Relaxed structures from a DFT study of TaN (P-6m2); WC-type structure, in shear on (10-10) along [-12-10]

They can include metastable forms, forms that only their symmetry keeps from distorting, and reference structures, such as a clean host or a free molecule. Many lattices were held, and may come from another functional.

The crystal (TaN), relaxed in r2SCAN with its shear strain held at 1.4% and its other strains free:
{"group": "Pm", "cell": {"a": 2.919, "b": 2.885, "c": 2.936, "beta": 119.39}, "sites": [["N", "1b", 0.3334, 0.5, 0.6664], ["Ta", "1a", 0, 0, 0.0002]]}

The crystal (TaN), relaxed in r2SCAN with its shear strain held at 3.5% and its other strains free:
{"group": "Pm", "cell": {"a": 2.895, "b": 2.884, "c": 2.935, "beta": 118.44}, "sites": [["N", "1b", 0.3335, 0.5, 0.6661], ["Ta", "1a", 0.9999, 0, 0.0005]]}

The crystal (TaN), relaxed in r2SCAN with its shear strain held at 7% and its other strains free:
{"group": "Pm", "cell": {"a": 2.86, "b": 2.884, "c": 2.931, "beta": 116.76}, "sites": [["N", "1b", 0.6661, 0.5, 0.3343], ["Ta", "1a", 0.0006, 0, 0.999]]}

The crystal (TaN), relaxed in r2SCAN with its shear strain held at 10.5% and its other strains free:
{"group": "Pm", "cell": {"a": 2.831, "b": 2.882, "c": 2.926, "beta": 114.98}, "sites": [["N", "1b", 0.6653, 0.5, 0.3349], ["Ta", "1a", 0.0013, 0, 0.9984]]}

The crystal (TaN), relaxed in r2SCAN with its shear strain held at 14% and its other strains free:
{"group": "Pm", "cell": {"a": 2.809, "b": 2.88, "c": 2.917, "beta": 113.11}, "sites": [["N", "1b", 0.6641, 0.5, 0.3356], ["Ta", "1a", 0.0026, 0, 0.9977]]}

The crystal (TaN), relaxed in r2SCAN with its shear strain held at 17.5% and its other strains free:
{"group": "Pm", "cell": {"a": 2.793, "b": 2.877, "c": 2.91, "beta": 111.2}, "sites": [["N", "1b", 0.6626, 0.5, 0.3362], ["Ta", "1a", 0.004, 0, 0.9971]]}

The crystal (TaN), relaxed in r2SCAN with its shear strain held at 21% and its other strains free:
{"group": "Pm", "cell": {"a": 2.781, "b": 2.873, "c": 2.898, "beta": 109.21}, "sites": [["N", "1b", 0.6607, 0.5, 0.3374], ["Ta", "1a", 0.006, 0, 0.996]]}

The crystal (TaN), relaxed in r2SCAN with its shear strain held at 24.5% and its other strains free:
{"group": "Pm", "cell": {"a": 2.775, "b": 2.867, "c": 2.887, "beta": 107.2}, "sites": [["N", "1b", 0.6584, 0.5, 0.3389], ["Ta", "1a", 0.0082, 0, 0.9944]]}

The crystal (TaN), relaxed in r2SCAN with its shear strain held at 31.5% and its other strains free:
{"group": "Pm", "cell": {"a": 2.775, "b": 2.844, "c": 2.859, "beta": 103.09}, "sites": [["N", "1b", 0.6521, 0.5, 0.345], ["Ta", "1a", 0.0146, 0, 0.9883]]}

The crystal (TaN), relaxed in r2SCAN with its shear strain held at 28% and its other strains free:
{"group": "Pm", "cell": {"a": 2.773, "b": 2.857, "c": 2.874, "beta": 105.15}, "sites": [["N", "1b", 0.6558, 0.5, 0.3414], ["Ta", "1a", 0.0109, 0, 0.9919]]}

The crystal (TaN), relaxed in PBEsol with its shear strain held at 1.4% and its other strains free:
{"group": "Pm", "cell": {"a": 2.908, "b": 2.872, "c": 2.925, "beta": 119.39}, "sites": [["N", "1b", 0.3334, 0.5, 0.6663], ["Ta", "1a", 0, 0, 0.0004]]}

The crystal (TaN), relaxed in PBEsol with its shear strain held at 3.5% and its other strains free:
{"group": "Pm", "cell": {"a": 2.884, "b": 2.872, "c": 2.924, "beta": 118.44}, "sites": [["N", "1b", 0.3335, 0.5, 0.6658], ["Ta", "1a", 0.9998, 0, 0.0009]]}

The crystal (TaN), relaxed in PBEsol with its shear strain held at 7% and its other strains free:
{"group": "Pm", "cell": {"a": 2.849, "b": 2.87, "c": 2.919, "beta": 116.75}, "sites": [["N", "1b", 0.6659, 0.5, 0.3351], ["Ta", "1a", 0.0008, 0, 0.9983]]}

The crystal (TaN), relaxed in PBEsol with its shear strain held at 10.5% and its other strains free:
{"group": "Pm", "cell": {"a": 2.821, "b": 2.867, "c": 2.913, "beta": 114.96}, "sites": [["N", "1b", 0.665, 0.5, 0.336], ["Ta", "1a", 0.0017, 0, 0.9974]]}

The crystal (TaN), relaxed in PBEsol with its shear strain held at 14% and its other strains free:
{"group": "Pm", "cell": {"a": 2.8, "b": 2.864, "c": 2.904, "beta": 113.08}, "sites": [["N", "1b", 0.6636, 0.5, 0.3368], ["Ta", "1a", 0.0031, 0, 0.9965]]}

The crystal (TaN), relaxed in PBEsol with its shear strain held at 17.5% and its other strains free:
{"group": "Pm", "cell": {"a": 2.783, "b": 2.86, "c": 2.894, "beta": 111.14}, "sites": [["N", "1b", 0.6618, 0.5, 0.338], ["Ta", "1a", 0.0048, 0, 0.9954]]}

The crystal (TaN), relaxed in PBEsol with its shear strain held at 21% and its other strains free:
{"group": "Pm", "cell": {"a": 2.772, "b": 2.854, "c": 2.885, "beta": 109.17}, "sites": [["N", "1b", 0.6599, 0.5, 0.3395], ["Ta", "1a", 0.0068, 0, 0.9938]]}

The crystal (TaN), relaxed in PBEsol with its shear strain held at 24.5% and its other strains free:
{"group": "Pm", "cell": {"a": 2.766, "b": 2.847, "c": 2.874, "beta": 107.16}, "sites": [["N", "1b", 0.6575, 0.5, 0.3413], ["Ta", "1a", 0.0092, 0, 0.992]]}

The crystal (TaN), relaxed in PBEsol with its shear strain held at 31.5% and its other strains free:
{"group": "Pm", "cell": {"a": 2.766, "b": 2.821, "c": 2.843, "beta": 103.03}, "sites": [["N", "1b", 0.6504, 0.5, 0.3481], ["Ta", "1a", 0.0162, 0, 0.9852]]}

The crystal (TaN), relaxed in PBEsol with its shear strain held at 29.75% and its other strains free:
{"group": "Pm", "cell": {"a": 2.765, "b": 2.831, "c": 2.853, "beta": 104.08}, "sites": [["N", "1b", 0.6529, 0.5, 0.3452], ["Ta", "1a", 0.0137, 0, 0.9881]]}

The crystal (TaN), relaxed in PBEsol with its shear strain held at 28% and its other strains free:
{"group": "Pm", "cell": {"a": 2.764, "b": 2.836, "c": 2.859, "beta": 105.11}, "sites": [["N", "1b", 0.6544, 0.5, 0.3439], ["Ta", "1a", 0.0123, 0, 0.9895]]}

The crystal (TaN), relaxed in RPBE with its shear strain held at 1.4% and its other strains free:
{"group": "Pm", "cell": {"a": 2.946, "b": 2.913, "c": 2.964, "beta": 119.39}, "sites": [["N", "1b", 0.3333, 0.5, 0.6664], ["Ta", "1a", 0, 0, 0.0002]]}

The crystal (TaN), relaxed in RPBE with its shear strain held at 3.5% and its other strains free:
{"group": "Pm", "cell": {"a": 2.922, "b": 2.913, "c": 2.963, "beta": 118.44}, "sites": [["N", "1b", 0.3335, 0.5, 0.6662], ["Ta", "1a", 0.9998, 0, 0.0005]]}

The crystal (TaN), relaxed in RPBE with its shear strain held at 7% and its other strains free:
{"group": "Pm", "cell": {"a": 2.887, "b": 2.912, "c": 2.959, "beta": 116.76}, "sites": [["N", "1b", 0.666, 0.5, 0.3342], ["Ta", "1a", 0.0006, 0, 0.9991]]}

The crystal (TaN), relaxed in RPBE with its shear strain held at 10.5% and its other strains free:
{"group": "Pm", "cell": {"a": 2.859, "b": 2.91, "c": 2.954, "beta": 114.98}, "sites": [["N", "1b", 0.6652, 0.5, 0.3348], ["Ta", "1a", 0.0014, 0, 0.9986]]}

The crystal (TaN), relaxed in RPBE with its shear strain held at 14% and its other strains free:
{"group": "Pm", "cell": {"a": 2.837, "b": 2.908, "c": 2.947, "beta": 113.12}, "sites": [["N", "1b", 0.664, 0.5, 0.3354], ["Ta", "1a", 0.0027, 0, 0.998]]}

The crystal (TaN), relaxed in RPBE with its shear strain held at 17.5% and its other strains free:
{"group": "Pm", "cell": {"a": 2.821, "b": 2.905, "c": 2.938, "beta": 111.19}, "sites": [["N", "1b", 0.6624, 0.5, 0.3359], ["Ta", "1a", 0.0043, 0, 0.9974]]}

The crystal (TaN), relaxed in RPBE with its shear strain held at 21% and its other strains free:
{"group": "Pm", "cell": {"a": 2.81, "b": 2.901, "c": 2.927, "beta": 109.21}, "sites": [["N", "1b", 0.6605, 0.5, 0.337], ["Ta", "1a", 0.0062, 0, 0.9963]]}

The crystal (TaN), relaxed in RPBE with its shear strain held at 24.5% and its other strains free:
{"group": "Pm", "cell": {"a": 2.805, "b": 2.896, "c": 2.917, "beta": 107.21}, "sites": [["N", "1b", 0.6583, 0.5, 0.3381], ["Ta", "1a", 0.0083, 0, 0.9952]]}

The crystal (TaN), relaxed in RPBE with its shear strain held at 31.5% and its other strains free:
{"group": "Pm", "cell": {"a": 2.805, "b": 2.873, "c": 2.893, "beta": 103.14}, "sites": [["N", "1b", 0.6523, 0.5, 0.3439], ["Ta", "1a", 0.0144, 0, 0.9895]]}

The crystal (TaN), relaxed in RPBE with its shear strain held at 28% and its other strains free:
{"group": "Pm", "cell": {"a": 2.804, "b": 2.886, "c": 2.905, "beta": 105.17}, "sites": [["N", "1b", 0.6557, 0.5, 0.3407], ["Ta", "1a", 0.011, 0, 0.9927]]}
